Relaxed structures from a DFT study of a vacancy of C next to a vacancy of Si in SiC (P63mc); 4H polytype, on the hexagonal site of Si and the quasi-cubic site of C

They can include metastable forms, forms that only their symmetry keeps from distorting, and reference structures, such as a clean host or a free molecule. Many lattices were held, and may come from another functional. Learned potentials proposed many of the starting structures, and made any amorphous part.

A supercell with the defect (79 C and 79 Si atoms), relaxed in HSE06:
158
Lattice="-6.1558 10.6622 0 7.6948 -2.6655 -10.0772 -12.3116 -5.3311 0" pbc="T T T"
Si 0.002 -5.325 -10.075
Si -6.155 0.008 -10.076
Si -3.078 -0.01 -10.068
Si 0.002 0.006 -10.074
Si 0 5.336 -10.075
Si -3.079 5.352 -10.052
Si -4.614 2.662 -10.039
Si -1.542 2.66 -10.04
C -6.157 -5.33 -8.193
C -3.076 -5.329 -8.192
C -7.695 -2.662 -8.191
C -4.617 -2.663 -8.193
C -1.539 -2.664 -8.189
C 1.54 -2.667 -8.189
C 4.616 -2.67 -8.194
C -9.232 0.003 -8.189
C -6.153 0.004 -8.192
C -3.077 0 -8.185
C -0.004 0.003 -8.188
C 3.075 0.002 -8.194
C -10.77 2.667 -8.191
C -7.688 2.667 -8.193
C -4.606 2.671 -8.173
C -1.548 2.671 -8.173
C 1.534 2.669 -8.19
C -6.152 5.334 -8.189
C -3.077 5.321 -8.181
C 0.001 5.333 -8.186
Si -4.616 -6.218 -7.563
Si -6.155 -3.551 -7.557
Si -3.081 -3.551 -7.554
Si -0.003 -3.552 -7.554
Si -7.694 -0.887 -7.557
Si -4.618 -0.891 -7.55
Si -1.541 -0.891 -7.552
Si 1.539 -0.887 -7.558
Si 4.614 -0.888 -7.566
Si -9.232 1.78 -7.559
Si -6.161 1.773 -7.55
Si 0.005 1.775 -7.552
Si 3.079 1.779 -7.56
Si -7.694 4.444 -7.561
Si 1.541 4.446 -7.556
Si -3.077 7.115 -7.556
Si 0.002 7.111 -7.557
Si -3.079 1.767 -7.536
Si -4.623 4.447 -7.541
Si -1.533 4.448 -7.542
C -7.702 -6.222 -5.679
C -9.235 -3.552 -5.666
C -6.156 -3.551 -5.671
C -3.08 -3.55 -5.669
C -10.773 -0.887 -5.663
C -7.695 -0.888 -5.664
C -4.618 -0.891 -5.671
C -1.541 -0.889 -5.66
C 1.537 -0.887 -5.664
C -12.311 1.779 -5.663
C -9.234 1.779 -5.664
C -6.157 1.776 -5.66
C -3.079 1.775 -5.651
C -0.002 1.778 -5.661
C -10.773 4.443 -5.673
C -7.691 4.44 -5.676
C -4.618 4.443 -5.654
C -1.539 4.444 -5.655
C -6.157 7.109 -5.662
C -3.078 7.107 -5.662
Si -6.149 -5.321 -5.059
Si -9.231 -5.328 -5.041
Si -10.77 -2.664 -5.039
Si -7.689 -2.666 -5.041
Si -4.617 -2.679 -4.99
Si -1.545 -2.668 -5.037
Si -12.308 0.004 -5.036
Si -9.23 0.002 -5.04
Si -6.149 -0.007 -5.033
Si -3.085 -0.01 -5.028
Si -0.003 -0.001 -5.038
Si -13.848 2.671 -5.04
Si -10.771 2.672 -5.043
Si -7.696 2.67 -5.037
Si -4.619 2.664 -5.032
Si -1.54 2.665 -5.032
Si -9.24 5.342 -5.05
Si -6.162 5.334 -5.034
Si -3.078 5.333 -5.033
Si -4.619 7.999 -5.039
C -7.695 -2.661 -3.152
C -4.616 -2.62 -3.168
C -10.773 2.658 -3.151
C -12.469 5.236 -3.224
C -9.088 5.245 -3.217
C -7.693 8.002 -3.15
C -9.24 -5.326 -3.148
C -10.772 -2.664 -3.149
C -12.31 -0.001 -3.148
C -9.235 -0.001 -3.15
C -6.163 -0.002 -3.144
C -3.07 -0.002 -3.14
C -0.001 0.002 -3.149
C -13.852 2.656 -3.147
C -7.695 2.657 -3.145
C -4.619 2.664 -3.145
C -1.537 2.667 -3.145
C -6.147 5.337 -3.143
C -3.076 5.33 -3.146
C -4.614 8 -3.149
Si -10.774 -4.44 -2.524
Si -7.684 -4.425 -2.529
Si -12.31 -1.777 -2.521
Si -9.227 -1.777 -2.525
Si -6.114 -1.82 -2.543
Si -3.117 -1.818 -2.542
Si -13.849 0.885 -2.521
Si -10.77 0.886 -2.523
Si -7.692 0.882 -2.525
Si -4.616 0.877 -2.527
Si -1.542 0.885 -2.523
Si -12.298 3.55 -2.524
Si -15.385 3.559 -2.525
Si -9.248 3.557 -2.525
Si -6.16 3.558 -2.523
Si -3.078 3.552 -2.521
Si -7.707 6.233 -2.529
Si -4.614 6.223 -2.522
Si -6.16 8.887 -2.525
C -10.758 -4.441 -0.625
C -12.311 -1.779 -0.625
C -9.228 -1.777 -0.625
C -6.148 -1.804 -0.63
C -13.846 0.9 -0.624
C -10.772 0.888 -0.624
C -7.698 0.888 -0.624
C -4.615 0.887 -0.625
C -1.537 0.879 -0.624
C -15.382 3.558 -0.627
C -12.284 3.577 -0.625
C -9.261 3.573 -0.625
C -6.162 3.558 -0.624
C -3.077 3.557 -0.624
C -13.807 6.231 -0.627
C -7.733 6.231 -0.624
C -4.627 6.224 -0.624
C -9.24 8.855 -0.628
C -6.155 8.885 -0.625
Si -12.307 -5.332 -0.003
Si -10.77 -2.664 -0.002
Si -12.313 -0.003 -0.001
Si -9.235 -0.003 0.001
Si -6.147 -0.001 0
Si -3.084 -0.009 -0.005
Si -4.619 2.667 -0.005
Si -1.541 2.662 -0.003
Si -15.377 5.328 -0.002
Si -6.169 5.33 -0.001
Si -3.082 5.335 -0.001
Si -4.617 7.999 -0.002
